Relaxed structures from a DFT study of As on C's site at the stacking fault (4,1) on (0001) in SiC (P63mc); 4H polytype

They can include metastable forms, forms that only their symmetry keeps from distorting, and reference structures, such as a clean host or a free molecule. Many lattices were held, and may come from another functional. Learned potentials proposed many of the starting structures, and made any amorphous part.

A periodic cell with the fault and a point defect at one site (1 As, 107 C and 108 Si atoms, charge +1), relaxed in r2SCAN:
216
Lattice="9.2277 -5.3276 0 0 10.6552 0 0 0 22.6585" pbc="T T T"
Si 7.647 -2.657 0.007
Si 6.154 -0.002 0.02
Si 9.2 0.032 0.007
Si 7.731 2.671 0.007
Si 3.076 5.33 0.02
Si 9.225 5.326 0.02
Si 6.179 5.36 0.007
Si 1.522 7.951 0.007
Si 4.628 7.951 0.007
Si 3.076 -0.279 0.104
Si 1.296 2.803 0.104
Si 4.854 2.802 0.104
C 7.682 -2.661 1.902
C 0.005 0.003 1.91
C 3.076 -0.039 1.948
C 6.147 0.003 1.91
C 9.222 0.006 1.902
C 1.504 2.683 1.949
C 4.648 2.683 1.948
C 7.698 2.666 1.902
C 3.076 5.322 1.91
C 6.158 5.333 1.902
C 1.536 7.983 1.902
C 4.616 7.983 1.902
Si 6.152 -3.552 2.539
Si 7.688 -0.887 2.536
Si 3.076 1.776 2.521
Si 7.692 4.441 2.536
Si 0 7.103 2.539
Si 3.076 7.101 2.536
Si 9.206 -3.554 2.558
Si 4.627 -0.905 2.558
Si 6.173 1.773 2.558
Si 1.53 4.46 2.559
Si 4.622 4.46 2.558
Si 1.525 9.75 2.558
C 6.152 -3.552 4.419
C 9.22 -3.554 4.429
C 4.62 -0.893 4.429
C 7.691 -0.888 4.417
C 3.076 1.776 4.404
C 6.159 1.774 4.429
C 1.536 4.447 4.429
C 4.616 4.447 4.429
C 7.689 4.439 4.417
C 0 7.104 4.419
C 3.076 7.105 4.417
C 1.532 9.762 4.429
Si 6.157 -1.778 5.058
Si 9.226 -1.775 5.056
Si 1.536 0.887 5.051
Si 4.615 0.887 5.051
Si 7.694 0.885 5.058
Si 9.223 3.549 5.058
Si 3.076 3.553 5.051
Si 6.154 3.553 5.056
Si 1.538 6.221 5.058
Si 4.613 6.221 5.058
Si 7.685 6.213 5.058
Si 3.076 8.877 5.056
C 3.076 -1.776 6.941
C 6.154 -1.776 6.942
C 1.539 0.889 6.937
C 4.613 0.889 6.937
C 7.691 0.887 6.942
C 0 3.552 6.941
C 3.076 3.551 6.937
C 6.152 3.552 6.941
C 9.226 3.551 6.942
C 1.539 6.218 6.942
C 4.613 6.218 6.942
C 7.688 6.214 6.942
Si 6.152 -3.552 7.566
Si 1.538 -0.887 7.563
Si 4.614 -0.887 7.563
Si 7.691 -0.888 7.567
Si 0 1.776 7.563
Si 3.076 1.776 7.564
Si 6.152 1.776 7.563
Si 1.539 4.44 7.563
Si 4.613 4.44 7.563
Si 7.689 4.439 7.567
Si 0 7.104 7.566
Si 3.076 7.105 7.567
C 6.152 -3.551 9.447
C 1.538 -0.887 9.445
C 4.614 -0.887 9.445
C 7.69 -0.888 9.448
C 0 1.776 9.445
C 3.076 1.776 9.446
C 6.151 1.776 9.446
C 1.538 4.44 9.445
C 4.613 4.44 9.446
C 7.69 4.44 9.448
C 0 7.104 9.447
C 3.076 7.104 9.448
Si 4.614 -2.663 10.07
Si 7.69 -2.664 10.07
Si 0 0 10.07
Si 3.076 0 10.069
Si 6.151 0.001 10.07
Si 1.538 2.664 10.069
Si 4.614 2.664 10.07
Si 7.69 2.664 10.07
Si 0.001 5.328 10.07
Si 3.076 5.327 10.07
Si 6.151 5.328 10.07
Si 1.538 7.992 10.07
C 4.614 -2.663 11.954
C 7.69 -2.664 11.954
C 0 0 11.956
C 3.076 0 11.955
C 6.152 0 11.956
C 1.538 2.664 11.955
C 4.614 2.664 11.956
C 7.689 2.663 11.954
C 0.001 5.328 11.954
C 3.076 5.328 11.956
C 6.151 5.328 11.954
C 1.537 7.992 11.954
Si 3.076 -1.777 12.573
Si 6.153 -1.776 12.575
Si 9.227 -1.775 12.573
Si 1.538 0.888 12.576
Si 4.614 0.888 12.576
Si 7.691 0.888 12.575
Si 3.076 3.552 12.576
Si 6.153 3.553 12.573
Si 9.226 3.551 12.575
Si 1.538 6.217 12.575
Si 4.614 6.217 12.575
Si 7.688 6.215 12.575
C 6.154 -1.777 14.462
C 9.225 -1.775 14.459
C 1.537 0.887 14.465
C 4.615 0.887 14.466
C 7.692 0.887 14.462
C 3.076 3.553 14.465
C 6.154 3.553 14.459
C 9.226 3.551 14.462
C 1.538 6.218 14.462
C 4.614 6.218 14.462
C 7.687 6.215 14.462
C 3.076 8.877 14.459
Si 6.152 -3.552 15.09
Si 9.222 -3.549 15.08
Si 4.614 -0.894 15.08
Si 7.689 -0.887 15.089
Si 3.076 1.776 15.085
Si 6.157 1.779 15.08
Si 1.532 4.444 15.08
Si 4.619 4.444 15.08
Si 7.69 4.44 15.089
Si 0 7.104 15.09
Si 3.076 7.103 15.089
Si 1.537 9.761 15.08
C 6.151 -3.552 16.986
C 9.215 -3.547 16.971
C 4.616 -0.901 16.971
C 7.689 -0.888 16.986
C 3.075 1.775 16.991
C 6.163 1.78 16.971
C 1.528 4.447 16.971
C 4.623 4.447 16.971
C 7.69 4.44 16.986
C 0 7.103 16.986
C 3.076 7.102 16.986
C 1.536 9.754 16.971
Si 6.154 -1.779 17.61
Si 9.226 -1.775 17.606
Si 1.509 0.871 17.563
Si 4.642 0.871 17.563
Si 7.693 0.887 17.609
Si 9.225 3.548 17.609
Si 3.076 3.585 17.563
Si 6.153 3.553 17.606
Si 1.536 6.219 17.609
Si 4.615 6.219 17.609
Si 7.685 6.215 17.609
Si 3.076 8.877 17.606
C 6.153 -1.778 19.509
C 9.225 -1.775 19.509
C 1.502 0.867 19.452
C 4.65 0.866 19.452
C 7.692 0.887 19.509
C 9.226 3.55 19.509
C 3.075 3.594 19.452
C 6.154 3.553 19.509
C 1.537 6.217 19.509
C 4.614 6.217 19.509
C 7.687 6.215 19.509
C 3.076 8.876 19.509
Si 3.076 1.776 19.79
Si 6.152 -3.552 20.13
Si 9.216 -3.546 20.126
Si 4.614 -0.901 20.126
Si 7.685 -0.886 20.136
Si 6.163 1.782 20.126
Si 1.527 4.446 20.126
Si 4.624 4.446 20.126
Si 7.694 4.442 20.136
Si 0 7.103 20.13
Si 3.075 7.098 20.136
Si 1.537 9.754 20.126
C 6.151 -3.552 22.02
C 9.166 -3.551 22.028
C 4.643 -0.943 22.028
C 7.682 -0.884 22.03
As 3.075 1.775 21.991
C 6.213 1.777 22.029
C 7.697 4.444 22.03
C 1.505 4.492 22.028
C 4.646 4.491 22.029
C -0.001 7.103 22.02
C 3.075 7.094 22.03
C 1.508 9.713 22.028

A periodic cell with the fault and a point defect at one site (1 As, 107 C and 108 Si atoms, charge +1), relaxed in r2SCAN:
216
Lattice="9.2277 -5.3276 0 0 10.6552 0 0 0 22.6585" pbc="T T T"
C 4.623 -2.669 1.895
C 7.665 -2.607 1.894
As 0 0 1.889
C 3.137 -0.007 1.894
C 6.152 0 1.888
C 7.653 2.614 1.894
C 1.563 2.72 1.894
C 4.605 2.659 1.895
C 0 5.338 1.895
C 3.076 5.328 1.889
C 6.091 5.321 1.894
C 1.575 7.942 1.894
Si 6.152 -3.552 2.529
Si 4.657 -0.9 2.526
Si 7.679 -0.845 2.526
Si 6.12 1.745 2.526
Si 3.076 1.776 2.529
Si 4.571 4.428 2.526
Si 1.549 4.483 2.526
Si 0 7.104 2.53
Si 3.108 7.073 2.526
Si 1.785 -1.03 2.63
Si 0 2.061 2.63
Si 7.443 4.297 2.63
C 6.154 -3.553 4.412
C 4.622 -0.894 4.416
C 7.692 -0.878 4.416
C 3.074 1.775 4.412
C 6.143 1.772 4.416
C 1.537 4.449 4.415
C 4.606 4.433 4.416
C 0 7.105 4.413
C 3.086 7.1 4.416
C 1.572 -0.907 4.467
C 0 1.814 4.467
C 7.657 4.42 4.467
Si 7.68 -4.434 5.061
Si 3.106 -1.793 5.091
Si 6.16 -1.774 5.055
Si 1.548 0.893 5.061
Si 4.612 0.881 5.055
Si 7.685 0.893 5.054
Si 6.122 3.534 5.091
Si 0 3.587 5.091
Si 3.069 3.553 5.055
Si 1.543 6.221 5.055
Si 4.617 6.208 5.054
Si 0 8.868 5.061
C 7.691 -4.44 6.943
C 6.157 -1.776 6.942
C 1.538 0.887 6.943
C 4.612 0.884 6.942
C 7.688 0.892 6.942
C 3.072 3.551 6.942
C 1.541 6.219 6.942
C 4.617 6.212 6.942
C 0.001 8.88 6.943
C 3.089 -1.783 6.962
C 6.141 3.545 6.962
C 0.001 3.565 6.962
Si 6.153 -3.552 7.571
Si 1.541 -0.89 7.572
Si 4.621 -0.889 7.578
Si 7.688 -0.882 7.578
Si 0.001 1.779 7.572
Si 3.076 1.775 7.571
Si 6.148 1.77 7.578
Si 1.541 4.446 7.578
Si 4.608 4.438 7.578
Si 7.688 4.438 7.572
Si 0.001 7.104 7.57
Si 3.081 7.098 7.578
C 6.153 -3.552 9.45
C 1.539 -0.889 9.451
C 4.617 -0.888 9.456
C 7.689 -0.886 9.456
C 0.001 1.776 9.451
C 3.076 1.775 9.45
C 6.152 1.773 9.455
C 1.54 4.441 9.456
C 4.612 4.44 9.455
C 7.69 4.439 9.451
C 0.001 7.103 9.45
C 3.078 7.101 9.455
Si 4.616 -2.665 10.079
Si 7.69 -2.664 10.078
Si 0.001 0 10.077
Si 3.077 0 10.078
Si 6.153 0 10.084
Si 1.539 2.664 10.078
Si 4.614 2.663 10.079
Si 7.69 2.663 10.078
Si 0.001 5.328 10.079
Si 3.077 5.327 10.084
Si 6.152 5.327 10.078
Si 1.539 7.991 10.078
C 4.615 -2.665 11.961
C 7.691 -2.664 11.96
C 0.001 0 11.96
C 3.077 -0.001 11.96
C 6.153 0 11.964
C 1.539 2.663 11.96
C 4.614 2.663 11.961
C 7.69 2.664 11.96
C 0.001 5.328 11.961
C 3.077 5.327 11.964
C 6.153 5.327 11.96
C 1.539 7.991 11.96
Si 7.691 -4.44 12.583
Si 3.077 -1.777 12.583
Si 6.153 -1.777 12.584
Si 1.539 0.888 12.583
Si 4.614 0.888 12.584
Si 7.691 0.888 12.584
Si 0.001 3.552 12.584
Si 3.076 3.551 12.584
Si 6.152 3.551 12.584
Si 1.539 6.216 12.584
Si 4.615 6.215 12.584
Si 0.001 8.879 12.583
C 7.69 -4.44 14.469
C 3.077 -1.777 14.469
C 6.153 -1.776 14.468
C 1.539 0.888 14.468
C 4.614 0.888 14.468
C 7.69 0.888 14.468
C 0 3.553 14.469
C 3.076 3.551 14.468
C 6.151 3.551 14.469
C 1.538 6.216 14.468
C 4.615 6.215 14.468
C 0.001 8.879 14.468
Si 6.151 -3.551 15.094
Si 1.539 -0.888 15.093
Si 4.616 -0.888 15.093
Si 7.689 -0.887 15.094
Si 0.001 1.777 15.093
Si 3.077 1.776 15.094
Si 6.152 1.774 15.094
Si 1.54 4.441 15.094
Si 4.613 4.44 15.094
Si 7.689 4.439 15.093
Si 0 7.102 15.094
Si 3.077 7.102 15.094
C 6.15 -3.551 16.986
C 1.54 -0.889 16.985
C 4.617 -0.887 16.985
C 7.688 -0.885 16.985
C 0 1.779 16.985
C 3.077 1.777 16.986
C 6.15 1.773 16.985
C 1.54 4.443 16.985
C 4.61 4.44 16.985
C 7.687 4.438 16.985
C 0 7.102 16.986
C 3.077 7.101 16.985
Si 7.688 -4.438 17.602
Si 3.084 -1.78 17.599
Si 6.154 -1.776 17.612
Si 1.54 0.889 17.602
Si 4.613 0.887 17.612
Si 7.689 0.89 17.612
Si 6.144 3.547 17.6
Si 0 3.561 17.6
Si 3.074 3.552 17.612
Si 1.539 6.217 17.612
Si 4.615 6.214 17.612
Si 0 8.877 17.602
C 7.688 -4.439 19.496
C 3.092 -1.785 19.488
C 6.156 -1.777 19.51
C 1.539 0.889 19.496
C 4.611 0.885 19.51
C 7.688 0.893 19.51
C 6.135 3.542 19.488
C 0 3.571 19.488
C 3.071 3.551 19.51
C 1.539 6.22 19.51
C 4.617 6.213 19.51
C 0 8.878 19.496
Si 6.154 -3.553 20.128
Si 1.561 -0.901 20.078
Si 4.618 -0.891 20.125
Si 7.69 -0.882 20.125
Si 0 1.803 20.078
Si 3.074 1.775 20.128
Si 6.146 1.774 20.125
Si 1.537 4.446 20.125
Si 4.609 4.436 20.125
Si 7.666 4.426 20.078
Si 0 7.106 20.128
Si 3.081 7.102 20.125
C 6.157 -3.555 22.029
C 1.569 -0.906 21.96
C 4.618 -0.893 22.019
C 7.692 -0.881 22.019
C 0 1.813 21.96
C 3.071 1.773 22.029
C 6.145 1.775 22.019
C 1.536 4.446 22.019
C 4.609 4.435 22.019
C 7.658 4.421 21.96
C 0 7.109 22.029
C 3.083 7.102 22.019
Si 0 0 22.341
Si 7.69 -2.652 22.643
Si 3.086 -0.006 22.643
Si 6.152 0 22.648
Si 1.538 2.676 22.643
Si 7.679 2.658 22.643
Si 3.076 5.328 22.648
Si 6.142 5.322 22.643
Si 1.548 7.986 22.643
Si 4.618 -2.666 22.654
Si 4.61 2.662 22.654
Si 0 5.332 22.654
